Relaxed crystal structures

InGa17O18(AsO4)6 (P1), relaxed in r2SCANh:
{"group": "P1", "cell": {"a": 9.579, "b": 10.303, "c": 9.517, "alpha": 64, "beta": 65.22, "gamma": 76.57}, "sites": [["In", "1a", 0.5036, 0.3859, 0.003], ["Ga", "1a", 0.0186, 0.5801, 0.6924], ["Ga", "1a", 0.8157, 0.3783, 0.3038], ["Ga", "1a", 0.0038, 0.3763, 0.5002], ["Ga", "1a", 0.5186, 0.5873, 0.1945], ["Ga", "1a", 0.3124, 0.3737, 0.8031], ["Ga", "1a", 0.3356, 0.7096, 0.5033], ["Ga", "1a", 0.8523, 0.9132, 0.1927], ["Ga", "1a", 0.6517, 0.7193, 0.8011], ["Ga", "1a", 0.8357, 0.7134, 0], ["Ga", "1a", 0.3499, 0.9119, 0.6937], ["Ga", "1a", 0.1463, 0.707, 0.308], ["Ga", "1a", 0.1735, 0.0392, 0.0017], ["Ga", "1a", 0.6852, 0.249, 0.6865], ["Ga", "1a", 0.4796, 0.0396, 0.3103], ["Ga", "1a", 0.6698, 0.0456, 0.4984], ["Ga", "1a", 0.1793, 0.2437, 0.1929], ["Ga", "1a", 0.9824, 0.0438, 0.8056], ["As", "1a", 0.8717, 0.2706, -0.0016], ["As", "1a", 0.3624, 0.2756, 0.49], ["As", "1a", 0.6944, 0.6068, 0.5024], ["As", "1a", 0.1904, 0.6064, 0.0016], ["As", "1a", 0.5326, 0.9447, -0.001], ["As", "1a", 0.0242, 0.9377, 0.5034], ["O", "1a", 0.955, 0.1042, -0.0003], ["O", "1a", 0.2034, 0.2167, -0.0044], ["O", "1a", 0.6867, 0.0116, 0.3099], ["O", "1a", 0.8905, 0.2181, 0.6895], ["O", "1a", 0.7009, 0.2607, 0.0027], ["O", "1a", 0.9847, 0.3847, 0.8213], ["O", "1a", 0.8735, 0.2722, 0.1699], ["O", "1a", 0.4488, 0.1087, 0.4951], ["O", "1a", 0.7016, 0.2219, 0.4935], ["O", "1a", 0.1875, 0.0113, 0.809], ["O", "1a", 0.3796, 0.2068, 0.201], ["O", "1a", 0.1877, 0.2671, 0.5021], ["O", "1a", 0.4723, 0.3899, 0.3074], ["O", "1a", 0.3683, 0.2791, 0.6583], ["O", "1a", 0.7809, 0.4415, 0.4999], ["O", "1a", 0.0337, 0.5516, 0.5003], ["O", "1a", 0.5167, 0.3453, 0.7982], ["O", "1a", 0.7228, 0.5528, 0.1922], ["O", "1a", 0.5253, 0.6074, 0.4947], ["O", "1a", 0.8138, 0.7199, 0.3305], ["O", "1a", 0.6877, 0.6019, 0.6816], ["O", "1a", 0.2696, 0.4392, 0.0006], ["O", "1a", 0.5317, 0.5779, -0.0031], ["O", "1a", 0.0173, 0.3457, 0.31], ["O", "1a", 0.2233, 0.552, 0.6909], ["O", "1a", 0.0173, 0.6038, 0.0062], ["O", "1a", 0.3072, 0.7181, 0.8252], ["O", "1a", 0.197, 0.6012, 0.1747], ["O", "1a", 0.6222, 0.7811, -0.002], ["O", "1a", 0.8705, 0.8875, -0.0011], ["O", "1a", 0.3497, 0.6801, 0.312], ["O", "1a", 0.5543, 0.8889, 0.6897], ["O", "1a", 0.3601, 0.9357, 0.0049], ["O", "1a", 0.6463, 0.0563, 0.8207], ["O", "1a", 0.5376, 0.9385, 0.1729], ["O", "1a", 0.1116, 0.7726, 0.5018], ["O", "1a", 0.366, 0.8848, 0.5012], ["O", "1a", 0.8532, 0.6784, 0.8094], ["O", "1a", 0.0585, 0.8816, 0.1909], ["O", "1a", 0.8482, 0.9298, 0.5171], ["O", "1a", 0.1302, 0.0519, 0.3217], ["O", "1a", 0.0347, 0.9385, 0.6718]]}

Ga18O19(AsO4)5(NO3) (P1), relaxed in r2SCANh:
{"group": "P1", "cell": {"a": 9.345, "b": 10.274, "c": 9.342, "alpha": 64.22, "beta": 65.88, "gamma": 78.12}, "sites": [["Ga", "1a", 0.5044, 0.3756, 0], ["Ga", "1a", 0.0137, 0.5765, 0.7198], ["Ga", "1a", 0.7902, 0.3683, 0.3242], ["Ga", "1a", 0.0004, 0.3757, 0.4962], ["Ga", "1a", 0.5132, 0.5753, 0.2214], ["Ga", "1a", 0.3001, 0.3593, 0.8293], ["Ga", "1a", 0.3331, 0.7045, 0.504], ["Ga", "1a", 0.8557, 0.9194, 0.2067], ["Ga", "1a", 0.6184, 0.696, 0.8341], ["Ga", "1a", 0.8364, 0.7109, -0.0029], ["Ga", "1a", 0.3469, 0.905, 0.7213], ["Ga", "1a", 0.1183, 0.695, 0.3347], ["Ga", "1a", 0.1551, 0.0463, -0.0022], ["Ga", "1a", 0.6857, 0.2351, 0.7074], ["Ga", "1a", 0.4572, 0.0268, 0.3326], ["Ga", "1a", 0.6699, 0.0338, 0.5022], ["Ga", "1a", 0.1862, 0.2379, 0.2164], ["Ga", "1a", 0.951, 0.0356, 0.8429], ["N", "1a", 0.8189, 0.3391, 0.014], ["As", "1a", 0.3501, 0.2691, 0.5134], ["As", "1a", 0.6868, 0.6069, 0.513], ["As", "1a", 0.1857, 0.6014, 0.0207], ["As", "1a", 0.5133, 0.9382, 0.0155], ["As", "1a", 0.0216, 0.9398, 0.5194], ["O", "1a", 0.9417, 0.0928, 0.0157], ["O", "1a", 0.1928, 0.2065, 0.0312], ["O", "1a", 0.6658, 0.0026, 0.3205], ["O", "1a", 0.8953, 0.2181, 0.6904], ["O", "1a", 0.7441, 0.3415, -0.0704], ["O", "1a", 0.9506, 0.3914, 0.9404], ["O", "1a", 0.761, 0.2864, 0.1719], ["O", "1a", 0.4331, 0.1039, 0.5155], ["O", "1a", 0.6917, 0.2041, 0.5204], ["O", "1a", 0.1678, -0.0006, 0.8102], ["O", "1a", 0.4088, 0.2132, 0.1884], ["O", "1a", 0.2076, 0.3026, 0.4378], ["O", "1a", 0.492, 0.3861, 0.3865], ["O", "1a", 0.2843, 0.2585, 0.7116], ["O", "1a", 0.7717, 0.4421, 0.5071], ["O", "1a", 0.0189, 0.532, 0.5438], ["O", "1a", 0.5106, 0.3307, 0.8185], ["O", "1a", 0.733, 0.5492, 0.1903], ["O", "1a", 0.5388, 0.6272, 0.4493], ["O", "1a", 0.8235, 0.7281, 0.3894], ["O", "1a", 0.6204, 0.5872, 0.7155], ["O", "1a", 0.2745, 0.4381, 0.0164], ["O", "1a", 0.525, 0.532, 0.0386], ["O", "1a", -0.0031, 0.3286, 0.3137], ["O", "1a", 0.2274, 0.5402, 0.7021], ["O", "1a", 0.0441, 0.6334, -0.055], ["O", "1a", 0.3269, 0.7194, 0.8982], ["O", "1a", 0.1164, 0.5801, 0.2237], ["O", "1a", 0.5934, 0.7707, 0.0173], ["O", "1a", 0.8486, 0.8634, 0.0406], ["O", "1a", 0.327, 0.6621, 0.3261], ["O", "1a", 0.5656, 0.8807, 0.697], ["O", "1a", 0.3702, 0.9774, -0.0586], ["O", "1a", 0.6572, 0.0537, 0.8862], ["O", "1a", 0.4561, 0.9181, 0.2165], ["O", "1a", 0.1002, 0.7706, 0.5251], ["O", "1a", 0.3609, 0.8616, 0.5393], ["O", "1a", 0.8299, 0.6671, 0.8198], ["O", "1a", 0.0725, 0.8763, 0.1978], ["O", "1a", 0.883, 0.9788, 0.4377], ["O", "1a", 0.1688, 0.052, 0.3892], ["O", "1a", -0.0491, 0.927, 0.7182]]}

Ga3O3(AsO4) (R3m), no spin, relaxed in r2SCANh:
{"group": "R3m", "cell": {"a": 7.996, "c": 6.825}, "sites": [["Ga", "9b", 0.1281, 0.8719, 0], ["As", "3a", 0, 0, 0.5891], ["O", "3a", 0, 0, 0.8404], ["O", "9b", 0.2064, 0.7936, 0.7749], ["O", "9b", 0.2171, 0.7829, 0.2038]]}

Ga18O19(AsO4)5(NO3) (P1), relaxed in HSEsol:
{"group": "P1", "cell": {"a": 9.312, "b": 10.231, "c": 9.307, "alpha": 64.21, "beta": 65.87, "gamma": 78.09}, "sites": [["Ga", "1a", 0.5044, 0.3756, 0], ["Ga", "1a", 0.0132, 0.5764, 0.7196], ["Ga", "1a", 0.7904, 0.3686, 0.3232], ["Ga", "1a", 0.0002, 0.376, 0.4956], ["Ga", "1a", 0.5128, 0.5755, 0.2208], ["Ga", "1a", 0.3003, 0.3598, 0.8289], ["Ga", "1a", 0.3326, 0.7045, 0.5041], ["Ga", "1a", 0.855, 0.9199, 0.2062], ["Ga", "1a", 0.6186, 0.6963, 0.8333], ["Ga", "1a", 0.8359, 0.7114, -0.0031], ["Ga", "1a", 0.3462, 0.9051, 0.7213], ["Ga", "1a", 0.1182, 0.6954, 0.3344], ["Ga", "1a", 0.1545, 0.0466, -0.0019], ["Ga", "1a", 0.6854, 0.2358, 0.7062], ["Ga", "1a", 0.4572, 0.0268, 0.3323], ["Ga", "1a", 0.6691, 0.0339, 0.5026], ["Ga", "1a", 0.1861, 0.238, 0.216], ["Ga", "1a", 0.9511, 0.0364, 0.8422], ["N", "1a", 0.8189, 0.3392, 0.0135], ["As", "1a", 0.3501, 0.2687, 0.5129], ["As", "1a", 0.6868, 0.6064, 0.5125], ["As", "1a", 0.1853, 0.6007, 0.0209], ["As", "1a", 0.5133, 0.9379, 0.015], ["As", "1a", 0.0218, 0.9394, 0.5193], ["O", "1a", 0.9413, 0.0935, 0.0154], ["O", "1a", 0.1929, 0.207, 0.0303], ["O", "1a", 0.6656, 0.0031, 0.3205], ["O", "1a", 0.8946, 0.2184, 0.6901], ["O", "1a", 0.7435, 0.3412, -0.0696], ["O", "1a", 0.95, 0.3915, 0.9392], ["O", "1a", 0.762, 0.2869, 0.1708], ["O", "1a", 0.4332, 0.1033, 0.5155], ["O", "1a", 0.6911, 0.2049, 0.5191], ["O", "1a", 0.168, 0.0009, 0.8098], ["O", "1a", 0.4082, 0.2134, 0.1887], ["O", "1a", 0.2066, 0.3011, 0.4389], ["O", "1a", 0.4919, 0.3857, 0.3839], ["O", "1a", 0.2863, 0.2588, 0.7108], ["O", "1a", 0.7716, 0.4416, 0.5066], ["O", "1a", 0.0184, 0.5326, 0.543], ["O", "1a", 0.5109, 0.3314, 0.8183], ["O", "1a", 0.732, 0.5497, 0.1905], ["O", "1a", 0.5375, 0.6256, 0.4508], ["O", "1a", 0.8233, 0.7278, 0.3871], ["O", "1a", 0.622, 0.5871, 0.7148], ["O", "1a", 0.2747, 0.4375, 0.0163], ["O", "1a", 0.5246, 0.5329, 0.0374], ["O", "1a", -0.003, 0.3293, 0.313], ["O", "1a", 0.2265, 0.5405, 0.7026], ["O", "1a", 0.0426, 0.6317, -0.053], ["O", "1a", 0.3261, 0.7191, 0.8968], ["O", "1a", 0.1178, 0.5795, 0.2239], ["O", "1a", 0.5937, 0.7703, 0.017], ["O", "1a", 0.8479, 0.8649, 0.0392], ["O", "1a", 0.3271, 0.6628, 0.3257], ["O", "1a", 0.5644, 0.8809, 0.6976], ["O", "1a", 0.3687, 0.9755, -0.0566], ["O", "1a", 0.6568, 0.0536, 0.8835], ["O", "1a", 0.4578, 0.918, 0.2158], ["O", "1a", 0.1002, 0.7701, 0.5247], ["O", "1a", 0.3603, 0.8622, 0.5387], ["O", "1a", 0.83, 0.6679, 0.8194], ["O", "1a", 0.0709, 0.8768, 0.1985], ["O", "1a", 0.8817, 0.9777, 0.4397], ["O", "1a", 0.1689, 0.0516, 0.3875], ["O", "1a", -0.0467, 0.9264, 0.7181]]}
